Relaxed structures from a DFT study of C on O's site in a stack of amorphous Al2O3 between TiN(001) electrodes with 5.2 more O per nm²

They can include metastable forms and reference structures, such as a clean host or a free molecule. Learned potentials proposed many of the starting structures, and made any amorphous part.

A periodic cell (Al68CN65O113Ti65), relaxed in r2SCAN:
312
Lattice="10.79 0 0 0 10.79 0 0.1492 -0.0123 27.499" pbc="T T T"
Ti 8.822 4.171 0.018
N 0.966 0.543 0.125
N 5.145 1.323 0.139
N 9.306 2.177 0.117
N 2.663 2.983 0.137
N 6.795 3.825 0.119
N 0.166 4.616 0.093
Ti 2.304 5.03 0.063
N 4.317 5.469 0.085
N 8.477 6.353 0.1
Ti 10.618 6.85 0.074
Ti 8.056 8.485 0.055
N 7.623 10.465 0.129
N 1.832 7.16 0.229
N 5.937 7.961 0.181
N 10.114 8.846 0.174
N 3.489 9.618 0.197
N 8.869 4.237 2.121
N 6.382 5.901 2.149
N 9.703 0.106 2.196
Ti 0.978 0.538 2.226
N 3.067 0.921 2.201
Ti 5.141 1.346 2.202
N 7.212 1.753 2.183
Ti 9.297 2.143 2.191
N 0.581 2.581 2.17
Ti 2.679 2.974 2.218
N 4.725 3.405 2.218
Ti 6.773 3.8 2.195
Ti 0.166 4.613 2.186
N 2.243 5.063 2.179
Ti 4.328 5.472 2.233
Ti 8.445 6.327 2.176
N 10.539 6.74 2.179
N 3.897 7.558 2.22
Ti 5.922 7.983 2.215
N 8.038 8.405 2.171
N 1.409 9.241 2.217
Ti 3.487 9.645 2.233
N 5.553 10.058 2.2
Ti 7.623 10.494 2.223
Ti 1.86 7.168 2.251
Ti 10.127 8.862 2.25
Ti 9.7 0.101 4.33
N 0.987 0.511 4.328
Ti 3.069 0.927 4.348
N 5.145 1.338 4.322
Ti 7.222 1.758 4.324
N 9.291 2.169 4.318
Ti 0.57 2.584 4.332
N 2.651 2.997 4.327
Ti 4.73 3.414 4.349
N 6.798 3.829 4.316
Ti 8.873 4.251 4.263
N 0.159 4.66 4.318
Ti 2.234 5.066 4.306
N 4.312 5.485 4.337
Ti 6.393 5.899 4.305
N 8.46 6.322 4.313
Ti 10.528 6.732 4.287
N 1.818 7.148 4.346
N 5.971 7.979 4.329
Ti 8.05 8.398 4.297
N 10.118 8.815 4.346
Ti 1.395 9.226 4.334
N 3.48 9.638 4.335
Ti 5.563 10.055 4.342
N 7.633 10.475 4.333
Ti 3.891 7.558 4.364
N 9.71 0.09 6.45
Ti 0.979 0.491 6.435
Ti 5.15 1.325 6.423
Ti 2.631 2.994 6.429
N 8.877 4.251 6.401
Ti 0.147 4.683 6.446
N 10.522 6.737 6.44
Ti 6.004 7.992 6.423
Ti 3.48 9.634 6.426
Ti 7.652 10.472 6.441
N 3.065 0.92 6.482
N 7.228 1.753 6.467
Ti 9.302 2.185 6.47
N 0.574 2.59 6.479
N 4.72 3.411 6.475
Ti 6.827 3.833 6.454
N 2.228 5.074 6.469
Ti 4.305 5.496 6.454
N 6.395 5.91 6.461
Ti 8.49 6.323 6.467
Ti 1.773 7.151 6.455
N 3.896 7.564 6.494
N 8.048 8.405 6.461
Ti 10.101 8.799 6.468
N 1.395 9.221 6.47
N 5.564 10.053 6.473
N 6.766 3.815 8.445
N 1.027 0.512 8.495
N 5.138 1.335 8.493
N 9.322 2.136 8.48
N 2.649 2.98 8.505
N 0.184 4.689 8.538
N 4.31 5.502 8.505
N 8.435 6.4 8.498
N 1.784 7.138 8.489
N 5.993 7.983 8.51
N 10.09 8.805 8.535
N 3.487 9.629 8.498
N 7.639 10.475 8.54
Ti 3.066 0.892 8.703
Ti 0.62 2.561 8.744
Ti 4.704 3.359 8.669
Ti 6.434 5.954 8.726
Ti 3.904 7.6 8.666
Ti 7.237 1.721 8.754
Ti 8.904 4.247 8.75
Ti 2.17 5.104 8.758
Ti 1.406 9.202 8.815
Ti 5.552 10.051 8.756
Ti 9.759 0.106 8.898
Ti 8.004 8.44 8.886
Ti 10.445 6.786 9.018
O 7.142 1.91 10.52
O 4.865 3.634 10.517
O 2.497 5.173 10.534
O 6.196 5.686 10.512
O 3.883 7.329 10.534
O 1.564 9.011 10.52
O 9.998 0.17 10.574
O 3.134 0.911 10.609
O 0.642 2.595 10.62
C 8.6 4.248 10.563
O 5.51 9.953 10.553
O 10.162 6.955 10.726
Al 4.366 5.552 10.811
O 7.878 8.524 10.799
Al 6.727 3.857 10.986
Al 10.042 3.445 11.527
Al 2.612 8.11 11.59
Al 2.029 1.881 11.693
Al 4.371 0.133 11.761
Al 9.236 7.986 11.858
Al 6.822 9.626 11.959
Al 7.321 1.462 12.293
O 2.694 3.384 12.28
Al 1.924 4.994 12.326
Al 10.075 0.113 12.417
O 3.585 9.376 12.37
O 8.246 10.648 12.393
O 9.144 2.179 12.464
O 0.204 4.525 12.521
O 5.96 0.31 12.568
O 6.337 3.064 12.592
O 4.463 5.238 12.553
O 1.978 6.793 12.562
O 10.422 9.114 12.551
O 1.036 0.881 12.724
Al 4.477 3.314 12.764
O 3.964 1.463 12.948
O 6.039 8.548 13.232
O 8.609 7.769 13.528
Al 4.389 8.752 13.819
Al 9.309 2.444 14.221
Al 10.415 8.343 14.173
O 10.035 0.54 14.285
O 8.957 4.23 14.331
O 1.936 4.956 14.342
Al 4.811 5.634 14.334
Al 10.786 4.638 14.379
O 3.824 7.179 14.413
O 1.465 8.628 14.414
Al 0.974 1.249 14.519
O 4.413 3.856 14.544
O 6.546 6.106 14.521
O 10.705 6.546 14.454
Al 1.947 6.857 14.455
Al 7.114 7.946 14.531
Al 4.027 1.034 14.686
O 0.182 2.829 14.657
O 2.58 1.993 14.934
O 3.84 10.051 14.935
O 7.983 1.591 15.016
Al 2.797 3.684 15.279
Al 7.821 5.136 15.277
O 7.403 9.695 15.32
Al 8.845 10.689 15.422
O 9.869 9.067 15.706
Al 2.265 9.524 15.662
O 1.337 0.17 15.92
O 5.204 1.472 15.93
Al 6.745 2.273 15.982
O 1.516 6.854 16.225
O 6.078 7.959 16.198
O 6.958 3.973 16.275
O 8.676 6.336 16.316
Al 10.532 6.464 16.285
O 10.704 4.726 16.378
O 4.364 5.544 16.51
O 2.348 3.699 17.029
Al 6.895 9.35 16.982
Al 5.456 6.676 17.18
O 2.788 8.818 17.218
O 8.889 0.105 17.262
Al 0.608 3.634 17.52
Al 9.794 9.241 17.49
O 10.806 1.962 17.577
Al 1.319 0.689 17.66
O 6.956 1.9 17.74
O 3.281 0.869 17.826
Al 5.087 1.426 17.825
Al 1.715 7.435 17.835
Al 3.607 4.691 17.89
O 10.51 7.466 17.868
Al 8.274 6.733 18.004
O 8.137 8.508 17.962
O 0.55 9.886 18.048
O 5.66 10.194 18.006
Al 6.86 3.838 18.147
O 6.733 5.856 18.144
O 4.862 3.335 18.174
Al 4.134 9.24 18.221
Al 9.005 1.674 18.276
O 8.719 3.53 18.372
O 2.358 5.897 18.5
O 4.717 7.584 18.511
O 0.372 3.966 19.328
O 9.174 6.155 19.477
O 1.469 0.717 19.564
Al 3.2 1.019 19.622
O 1.433 7.858 19.643
Al 9.446 4.401 19.697
O 5.025 1.267 19.752
O 4.32 5.267 19.794
Al 0.937 9.788 19.798
O 3.728 9.899 19.823
O 6.619 3.783 19.905
Al 10.438 7.421 19.893
O 9.202 1.233 20.043
Al 4.852 3.354 20.139
Al 5.276 6.883 20.107
O 9.988 9.205 20.092
O 3.06 2.77 20.188
Al 2.759 6.282 20.181
Al 5.645 10.304 20.242
O 6.205 8.517 20.38
Al 1.525 3.477 20.625
Al 8.828 10.339 21.011
O 3.752 7.462 21.099
O 7.098 0.161 21.18
O 1.858 5.141 21.209
O 8.909 3.894 21.325
O 6.542 6.196 21.279
O 1.664 9.778 21.434
Al 6.904 4.381 21.533
Al 9.639 2.119 21.647
O 10.635 6.855 21.639
Al 3.388 9.168 21.617
Al 6.969 7.852 21.814
O 0.558 2.671 21.856
O 5.34 3.456 21.925
O 4.893 10.098 21.936
O 8.481 8.703 22.043
O 9.889 0.327 22.256
Al 0.928 5.765 22.531
Al 6.03 0.407 22.679
Al 0.66 10.45 22.74
Al 9.744 7.798 22.866
O 7.282 4.626 23.282
O 4.717 1.377 23.436
O 9.034 2.448 23.395
O 1.632 0.921 23.525
Al 4.499 3.323 23.532
O 2.756 3.527 23.464
O 6.406 7.741 23.509
O 0.226 8.871 23.497
O 3.039 9.43 23.479
Al 1.242 2.712 23.615
Al 9.009 4.319 23.63
O 0.136 4.572 23.606
O 2 6.719 23.566
O 9.005 6.45 23.716
O 4.685 5.285 23.792
O 7.33 10.635 23.797
Al 3.303 0.373 23.981
Al 6.282 5.953 23.958
Al 1.825 8.367 24.216
Al 8.53 1.074 24.426
Al 3.236 5.849 24.547
Al 6.95 9.053 24.624
O 9.718 0.25 25.448
O 0.687 2.873 25.434
O 4.87 3.314 25.399
O 9.197 4.529 25.512
Al 0.328 4.76 25.493
Al 8.747 6.474 25.503
O 3.771 7.287 25.503
O 7.448 1.814 25.598
O 6.9 6.021 25.61
O 8.227 8.295 25.609
O 5.667 9.718 25.605
O 3.252 0.76 25.666
O 2.134 5.089 25.691
O 10.629 6.561 25.742
O 1.578 9.094 25.746
Ti 4.888 3.364 27.103
Ti 9.856 0.103 27.201
Ti 3.984 7.541 27.243
Ti 7.332 1.722 27.32
Ti 0.747 2.513 27.263
Ti 5.649 9.999 27.338
Ti 3.236 0.909 27.372
Ti 6.475 5.907 27.455
Ti 1.561 9.263 27.456

A periodic cell (Al68CN65O113Ti65), relaxed in r2SCAN:
312
Lattice="10.79 0 0 0 10.79 0 0.1492 -0.0123 27.499" pbc="T T T"
Ti 8.814 4.161 0.014
N 0.961 0.544 0.128
N 5.138 1.323 0.144
N 9.297 2.179 0.118
N 2.656 2.982 0.139
N 6.789 3.823 0.122
N 0.161 4.614 0.097
Ti 2.298 5.033 0.065
N 4.311 5.469 0.086
N 8.47 6.357 0.106
Ti 10.61 6.852 0.079
Ti 8.051 8.486 0.053
N 7.615 10.464 0.136
N 1.823 7.16 0.23
N 5.929 7.962 0.181
N 10.107 8.844 0.177
N 3.483 9.619 0.197
N 8.861 4.239 2.121
N 6.373 5.901 2.147
N 9.695 0.105 2.192
Ti 0.97 0.539 2.225
N 3.06 0.92 2.203
Ti 5.133 1.347 2.202
N 7.203 1.75 2.193
Ti 9.289 2.141 2.2
N 0.574 2.58 2.172
Ti 2.671 2.973 2.215
N 4.717 3.404 2.219
Ti 6.763 3.801 2.198
Ti 0.159 4.609 2.189
N 2.235 5.061 2.179
Ti 4.32 5.471 2.232
Ti 8.436 6.323 2.189
N 10.531 6.739 2.181
N 3.888 7.557 2.215
Ti 5.915 7.98 2.213
N 8.03 8.406 2.172
N 1.401 9.24 2.216
Ti 3.477 9.645 2.229
N 5.544 10.057 2.203
Ti 7.615 10.495 2.226
Ti 1.852 7.166 2.251
Ti 10.118 8.866 2.252
Ti 9.694 0.098 4.323
N 0.98 0.509 4.322
N 5.135 1.335 4.322
Ti 7.208 1.756 4.342
N 9.284 2.165 4.306
Ti 0.571 2.584 4.337
N 2.645 2.995 4.324
Ti 4.717 3.407 4.349
N 6.788 3.827 4.307
Ti 8.864 4.239 4.276
N 0.151 4.658 4.312
Ti 2.223 5.068 4.305
N 4.3 5.483 4.334
Ti 6.377 5.897 4.302
N 8.451 6.321 4.307
Ti 10.524 6.733 4.291
N 1.808 7.148 4.343
N 5.959 7.979 4.322
Ti 8.036 8.4 4.305
N 10.109 8.813 4.344
Ti 1.389 9.223 4.33
N 3.469 9.635 4.331
Ti 5.548 10.052 4.339
N 7.622 10.472 4.33
Ti 3.067 0.92 4.354
Ti 3.877 7.562 4.359
N 9.7 0.084 6.448
Ti 0.972 0.482 6.428
Ti 5.136 1.314 6.422
Ti 9.312 2.156 6.431
Ti 2.632 2.997 6.431
Ti 6.799 3.856 6.431
N 8.869 4.249 6.433
Ti 0.147 4.69 6.413
Ti 4.279 5.493 6.446
Ti 8.477 6.353 6.404
N 10.512 6.739 6.442
Ti 5.977 7.986 6.417
Ti 3.462 9.627 6.427
Ti 7.642 10.449 6.432
N 3.057 0.917 6.492
N 7.217 1.749 6.489
N 0.572 2.59 6.475
N 4.71 3.406 6.475
N 2.215 5.072 6.478
N 6.379 5.914 6.456
Ti 1.761 7.148 6.452
N 3.878 7.56 6.49
N 8.038 8.4 6.487
Ti 10.102 8.809 6.462
N 1.384 9.218 6.469
N 5.55 10.049 6.467
N 9.335 2.142 8.416
N 6.746 3.837 8.397
N 1.007 0.509 8.5
N 5.157 1.331 8.534
N 2.647 2.979 8.493
N 4.293 5.501 8.514
N 8.431 6.342 8.521
N 1.771 7.128 8.491
N 5.984 7.959 8.471
N 10.077 8.813 8.54
N 3.453 9.624 8.477
Ti 7.235 1.732 8.584
Ti 8.884 4.272 8.641
N 0.141 4.694 8.556
N 7.62 10.485 8.563
Ti 3.058 0.9 8.665
Ti 0.587 2.558 8.655
Ti 4.719 3.361 8.657
Ti 6.424 5.97 8.663
Ti 3.868 7.582 8.659
Ti 2.153 5.086 8.754
Ti 8.011 8.451 8.823
Ti 1.391 9.206 8.812
Ti 5.518 10.004 8.765
Ti 9.743 0.113 8.915
Ti 10.435 6.779 8.997
O 7.668 2.349 10.445
O 4.905 3.648 10.517
C 8.429 3.662 10.463
O 2.497 5.108 10.543
O 6.196 5.765 10.521
O 3.841 7.309 10.533
O 1.537 9.003 10.522
O 5.355 9.652 10.489
O 9.929 0.199 10.606
O 3.12 0.934 10.621
O 0.626 2.597 10.578
O 10.088 6.893 10.719
Al 4.338 5.554 10.786
O 7.903 8.593 10.775
Al 6.623 4.091 11.095
Al 10.076 3.393 11.513
Al 1.941 1.879 11.6
Al 2.599 8.115 11.588
Al 4.368 0.144 11.675
O 6.095 0.587 11.696
Al 9.223 7.996 11.837
Al 6.84 9.72 11.811
Al 7.457 1.59 12.157
O 2.736 3.268 12.317
Al 1.974 4.938 12.329
O 3.553 9.414 12.372
Al 10.053 0.127 12.455
O 9.224 2.175 12.526
O 0.216 4.508 12.484
O 4.47 5.192 12.537
O 1.985 6.767 12.545
O 10.399 9.127 12.544
O 8.198 10.711 12.528
O 6.407 3.118 12.596
O 1.035 0.882 12.711
Al 4.518 3.228 12.814
O 4.281 1.346 13.077
O 6.039 8.787 13.224
O 8.592 7.777 13.512
Al 4.367 8.783 13.804
Al 10.405 8.346 14.164
O 10.069 0.546 14.322
Al 9.344 2.452 14.28
O 8.97 4.241 14.327
O 1.952 4.946 14.314
Al 4.816 5.635 14.325
Al 10.799 4.646 14.364
O 10.71 6.547 14.433
Al 1.95 6.86 14.423
O 3.841 7.186 14.367
O 1.464 8.633 14.391
Al 1.003 1.248 14.508
O 6.548 6.147 14.472
Al 7.1 8.033 14.496
O 4.434 3.854 14.558
O 0.226 2.843 14.663
Al 4.049 0.992 14.778
O 2.616 1.98 14.896
O 3.84 10.018 14.988
O 8.037 1.615 15.098
Al 2.804 3.67 15.263
Al 7.82 5.167 15.255
O 7.414 9.729 15.342
Al 8.864 10.705 15.449
O 9.877 9.063 15.709
Al 2.247 9.5 15.677
O 1.365 0.179 15.921
O 5.238 1.464 15.981
Al 6.766 2.292 16.015
O 1.527 6.869 16.202
O 6.085 7.977 16.181
O 6.963 4 16.267
O 8.688 6.337 16.31
Al 10.539 6.472 16.272
O 10.726 4.736 16.365
O 4.377 5.564 16.493
O 2.362 3.696 17.01
Al 6.906 9.355 16.996
Al 5.468 6.695 17.173
O 2.788 8.809 17.232
O 8.904 0.099 17.29
Al 0.618 3.64 17.514
Al 9.803 9.238 17.502
O 10.813 1.968 17.572
Al 1.326 0.695 17.663
O 3.298 0.87 17.829
O 6.982 1.923 17.77
Al 1.717 7.427 17.829
Al 5.112 1.434 17.857
Al 3.62 4.697 17.87
O 10.524 7.463 17.86
Al 8.291 6.731 18
O 8.146 8.502 17.964
O 0.566 9.885 18.044
O 5.677 10.198 18.027
O 6.743 5.867 18.136
O 4.873 3.348 18.174
Al 6.876 3.868 18.152
Al 4.138 9.252 18.223
Al 9.004 1.685 18.284
O 8.735 3.552 18.37
O 2.369 5.894 18.486
O 4.734 7.596 18.508
O 0.386 3.971 19.323
O 9.186 6.161 19.479
O 1.476 0.721 19.562
Al 3.208 1.024 19.626
O 1.439 7.846 19.643
Al 9.462 4.409 19.703
O 5.034 1.273 19.761
O 4.327 5.279 19.793
Al 0.947 9.79 19.796
O 3.731 9.905 19.826
O 6.626 3.799 19.907
Al 10.446 7.423 19.904
O 9.209 1.244 20.047
Al 4.855 3.381 20.142
Al 5.281 6.893 20.11
O 9.996 9.208 20.081
O 3.068 2.777 20.185
Al 2.761 6.289 20.174
Al 5.655 10.306 20.245
O 6.213 8.521 20.384
Al 1.533 3.483 20.626
Al 8.837 10.342 21.012
O 3.757 7.468 21.094
O 7.107 0.163 21.18
O 1.863 5.149 21.204
O 8.918 3.902 21.328
O 6.549 6.203 21.281
O 1.669 9.777 21.432
Al 6.91 4.39 21.536
O 10.639 6.857 21.645
Al 3.394 9.172 21.62
Al 9.647 2.123 21.651
Al 6.978 7.857 21.817
O 0.565 2.677 21.856
O 5.342 3.47 21.925
O 4.9 10.102 21.937
O 8.494 8.705 22.04
O 9.901 0.328 22.253
Al 0.935 5.766 22.534
Al 6.037 0.412 22.68
Al 0.669 10.449 22.743
Al 9.751 7.8 22.874
O 7.286 4.63 23.284
O 4.723 1.383 23.434
O 9.036 2.449 23.396
O 1.64 0.925 23.521
Al 4.502 3.33 23.535
O 2.758 3.533 23.46
O 6.411 7.747 23.51
O 0.236 8.871 23.5
O 3.044 9.435 23.479
Al 1.247 2.716 23.618
Al 9.012 4.322 23.632
O 0.137 4.577 23.607
O 2.005 6.721 23.566
O 9.004 6.455 23.721
O 4.687 5.292 23.796
O 7.335 10.637 23.796
Al 3.31 0.378 23.983
Al 6.285 5.958 23.96
Al 1.838 8.367 24.223
Al 8.531 1.078 24.433
Al 3.238 5.852 24.553
Al 6.949 9.058 24.628
O 0.686 2.874 25.432
O 4.866 3.317 25.401
O 9.714 0.252 25.455
O 9.194 4.528 25.515
Al 0.327 4.761 25.497
Al 8.744 6.474 25.509
O 3.758 7.296 25.504
O 7.44 1.816 25.598
O 6.899 6.023 25.612
O 8.225 8.298 25.611
O 5.666 9.725 25.605
O 3.252 0.764 25.665
O 2.131 5.089 25.691
O 10.624 6.559 25.746
O 1.573 9.101 25.747
Ti 4.881 3.365 27.107
Ti 9.85 0.104 27.211
Ti 3.977 7.542 27.249
Ti 7.324 1.723 27.321
Ti 0.741 2.513 27.263
Ti 5.643 10 27.341
Ti 3.228 0.909 27.373
Ti 6.47 5.908 27.458
Ti 1.552 9.261 27.458

A periodic cell (Al68CN65O113Ti65), relaxed in r2SCAN:
312
Lattice="10.79 0 0 0 10.79 0 0.1492 -0.0123 27.499" pbc="T T T"
Ti 8.05 8.462 0.05
N 0.963 0.521 0.116
N 5.143 1.3 0.135
N 9.303 2.157 0.11
N 2.659 2.96 0.128
N 6.793 3.805 0.117
N 0.161 4.595 0.084
Ti 2.301 5.006 0.056
N 4.317 5.446 0.08
N 8.474 6.33 0.095
Ti 10.615 6.827 0.067
N 7.621 10.442 0.121
N 1.828 7.139 0.215
N 5.936 7.937 0.173
N 10.114 8.82 0.162
N 3.487 9.593 0.188
N 8.867 4.212 2.115
N 6.382 5.875 2.146
N 9.701 0.077 2.179
Ti 0.974 0.511 2.211
N 3.064 0.893 2.192
Ti 5.136 1.324 2.193
N 7.207 1.726 2.177
Ti 9.294 2.12 2.194
N 0.578 2.556 2.159
Ti 2.674 2.949 2.211
N 4.721 3.378 2.207
Ti 6.768 3.776 2.2
Ti 0.17 4.585 2.168
N 2.239 5.035 2.167
Ti 4.319 5.44 2.223
Ti 8.45 6.303 2.17
N 10.537 6.713 2.167
Ti 1.853 7.138 2.232
N 3.894 7.53 2.209
Ti 5.927 7.95 2.204
N 8.038 8.378 2.159
Ti 10.12 8.84 2.226
N 1.405 9.214 2.206
Ti 3.487 9.619 2.222
N 5.549 10.029 2.19
Ti 7.617 10.463 2.215
Ti 9.71 0.068 4.309
N 0.983 0.478 4.315
Ti 3.055 0.883 4.338
N 5.136 1.303 4.306
Ti 7.217 1.72 4.32
N 9.287 2.134 4.298
Ti 0.567 2.557 4.319
N 2.644 2.966 4.315
Ti 4.722 3.382 4.344
N 6.792 3.797 4.301
Ti 8.88 4.226 4.279
N 0.154 4.627 4.315
Ti 2.219 5.045 4.29
N 4.306 5.455 4.327
Ti 6.388 5.872 4.307
N 8.457 6.287 4.316
Ti 10.525 6.697 4.266
N 1.816 7.118 4.335
Ti 3.889 7.53 4.346
N 5.97 7.947 4.317
Ti 8.056 8.361 4.277
N 10.117 8.78 4.335
Ti 1.389 9.184 4.317
N 3.472 9.602 4.321
Ti 5.552 10.015 4.331
N 7.631 10.439 4.315
N 9.704 0.053 6.423
Ti 0.979 0.448 6.43
Ti 5.131 1.279 6.395
N 7.206 1.697 6.447
Ti 9.312 2.082 6.381
Ti 2.628 2.96 6.411
Ti 6.772 3.79 6.389
N 8.869 4.206 6.43
Ti 4.286 5.466 6.438
N 10.523 6.704 6.373
Ti 6.014 7.957 6.406
Ti 3.473 9.593 6.407
Ti 7.647 10.418 6.4
N 3.055 0.877 6.473
N 0.571 2.549 6.461
N 4.706 3.372 6.472
Ti 0.142 4.66 6.49
N 2.218 5.043 6.458
N 6.389 5.874 6.457
Ti 8.515 6.325 6.479
Ti 1.746 7.117 6.469
N 3.907 7.537 6.457
N 8.054 8.367 6.455
Ti 10.095 8.764 6.538
N 1.386 9.182 6.458
N 5.556 10.012 6.458
N 1.927 7.126 8.425
N 1.023 0.466 8.488
N 5.114 1.278 8.489
N 9.291 2.079 8.451
N 2.636 2.941 8.499
N 6.761 3.744 8.456
Ti 8.744 3.939 8.548
N 0.189 4.585 8.521
N 4.292 5.467 8.501
N 8.393 6.356 8.51
N 6.01 7.951 8.492
N 10.049 8.896 8.514
N 3.469 9.586 8.492
N 7.63 10.424 8.546
Ti 3.891 7.597 8.648
Ti 3.059 0.82 8.691
Ti 7.152 1.605 8.695
Ti 0.673 2.537 8.748
Ti 4.678 3.309 8.655
Ti 2.174 5.14 8.735
Ti 6.414 5.978 8.665
Ti 5.542 9.996 8.745
Ti 1.328 9.104 8.814
Ti 9.764 0.123 8.921
Ti 8.075 8.481 8.911
Ti 9.87 5.912 9.802
O 7.198 1.957 10.469
O 4.854 3.612 10.491
C 8.807 4.426 10.457
O 2.465 5.204 10.517
O 6.233 5.634 10.459
O 3.913 7.323 10.52
O 1.531 8.934 10.511
O 5.49 9.939 10.546
O 10.006 0.213 10.603
O 3.12 0.901 10.602
O 0.672 2.592 10.621
Al 4.384 5.538 10.742
Al 6.806 3.843 10.839
O 7.872 8.591 10.823
O 10.122 7.022 11.108
Al 10.095 3.441 11.532
Al 2.636 8.096 11.572
Al 4.359 0.146 11.739
Al 2.075 1.903 11.714
Al 9.191 8.182 11.983
Al 6.8 9.683 11.951
Al 7.338 1.512 12.245
O 2.737 3.422 12.256
Al 1.969 5.022 12.344
O 3.576 9.391 12.357
O 8.247 10.69 12.405
Al 10.087 0.196 12.452
O 5.961 0.387 12.499
O 9.141 2.24 12.461
O 6.396 3.133 12.503
O 0.249 4.533 12.522
O 4.482 5.278 12.492
O 2.015 6.812 12.587
O 10.442 9.234 12.648
Al 4.526 3.353 12.705
O 1.042 0.955 12.755
O 3.955 1.486 12.931
O 6.036 8.627 13.256
O 8.606 7.888 13.628
Al 4.373 8.792 13.818
Al 9.302 2.498 14.237
Al 4.856 5.683 14.234
Al 10.441 8.398 14.228
O 10.028 0.629 14.316
O 8.961 4.289 14.324
Al 10.801 4.684 14.387
O 1.965 4.988 14.355
O 3.857 7.203 14.415
Al 0.984 1.33 14.544
O 4.47 3.911 14.496
O 6.562 6.166 14.516
O 10.714 6.588 14.476
Al 1.97 6.884 14.478
O 1.492 8.652 14.454
Al 7.098 8.029 14.575
Al 4.02 1.088 14.681
O 0.174 2.89 14.67
O 2.599 2.081 14.934
O 3.842 10.102 14.928
O 7.972 1.648 15.026
Al 2.877 3.764 15.312
Al 7.829 5.189 15.284
O 7.39 9.765 15.368
Al 8.847 10.745 15.451
O 9.885 9.143 15.74
Al 2.276 9.583 15.679
O 1.361 0.238 15.926
O 5.191 1.522 15.933
Al 6.734 2.324 15.99
O 1.533 6.861 16.245
O 6.086 7.993 16.229
O 6.964 4.024 16.285
O 8.682 6.373 16.339
Al 10.542 6.49 16.31
O 10.704 4.756 16.395
O 4.338 5.542 16.546
Al 6.901 9.388 17.022
O 2.361 3.723 17.053
Al 5.435 6.691 17.176
O 2.795 8.85 17.219
O 8.891 0.149 17.295
Al 0.622 3.668 17.53
Al 9.803 9.285 17.522
O 10.812 1.998 17.589
Al 1.328 0.733 17.675
O 6.946 1.937 17.743
O 3.286 0.894 17.84
Al 5.084 1.463 17.835
Al 1.728 7.46 17.847
Al 3.603 4.714 17.941
O 10.53 7.506 17.88
Al 8.259 6.765 18.02
O 8.148 8.542 17.986
O 5.663 10.22 18.042
O 0.569 9.927 18.053
O 4.862 3.353 18.191
Al 6.86 3.868 18.157
O 6.717 5.892 18.164
Al 4.133 9.263 18.233
Al 9.017 1.712 18.293
O 8.718 3.559 18.388
O 2.339 5.916 18.529
O 4.699 7.602 18.512
O 0.374 3.989 19.342
O 9.177 6.184 19.478
O 1.472 0.751 19.582
Al 3.204 1.039 19.638
Al 9.451 4.432 19.71
O 1.444 7.897 19.652
O 5.028 1.291 19.769
O 4.316 5.28 19.797
Al 0.95 9.816 19.804
O 3.723 9.921 19.832
O 6.623 3.799 19.914
Al 10.449 7.448 19.888
O 9.205 1.26 20.055
Al 4.859 3.354 20.15
Al 5.28 6.893 20.097
O 9.995 9.233 20.084
O 3.064 2.791 20.197
Al 2.759 6.299 20.203
Al 5.651 10.319 20.237
O 6.209 8.526 20.371
Al 1.526 3.49 20.635
Al 8.831 10.352 21.012
O 3.761 7.475 21.105
O 7.103 0.171 21.176
O 1.865 5.15 21.224
O 8.92 3.924 21.343
O 6.54 6.207 21.278
O 1.669 9.798 21.442
Al 6.899 4.397 21.539
O 10.641 6.868 21.632
Al 3.393 9.179 21.619
Al 9.643 2.131 21.652
Al 6.967 7.862 21.809
O 0.562 2.674 21.862
O 5.343 3.461 21.93
O 4.904 10.099 21.934
O 8.484 8.707 22.034
O 9.888 0.334 22.263
Al 0.921 5.772 22.536
Al 6.036 0.411 22.678
Al 0.658 10.456 22.745
Al 9.744 7.802 22.861
O 7.277 4.634 23.284
O 4.72 1.377 23.433
O 9.025 2.452 23.39
O 1.637 0.92 23.529
Al 4.502 3.322 23.535
O 2.76 3.522 23.465
O 6.409 7.743 23.506
O 0.226 8.874 23.492
O 3.048 9.429 23.478
Al 1.248 2.709 23.616
Al 9.009 4.325 23.606
O 0.136 4.572 23.603
O 1.999 6.72 23.567
O 9.01 6.446 23.705
O 4.682 5.283 23.791
O 7.333 10.632 23.793
Al 3.308 0.371 23.978
Al 6.275 5.957 23.956
Al 1.827 8.369 24.206
Al 8.534 1.072 24.42
Al 3.232 5.843 24.546
Al 6.954 9.051 24.621
O 9.718 0.24 25.44
O 0.683 2.862 25.427
O 4.875 3.304 25.397
O 9.191 4.515 25.504
Al 0.326 4.747 25.486
Al 8.747 6.463 25.494
O 3.778 7.274 25.502
O 7.448 1.803 25.596
O 6.9 6.011 25.605
O 8.229 8.282 25.601
O 5.668 9.709 25.599
O 3.258 0.748 25.662
O 2.131 5.074 25.683
O 10.624 6.543 25.733
O 1.578 9.086 25.737
Ti 4.887 3.343 27.102
Ti 9.853 0.084 27.193
Ti 3.987 7.52 27.242
Ti 7.33 1.7 27.317
Ti 0.743 2.493 27.256
Ti 5.646 9.981 27.333
Ti 3.232 0.889 27.368
Ti 6.474 5.881 27.445
Ti 1.56 9.237 27.448
Ti 8.966 4.132 27.494
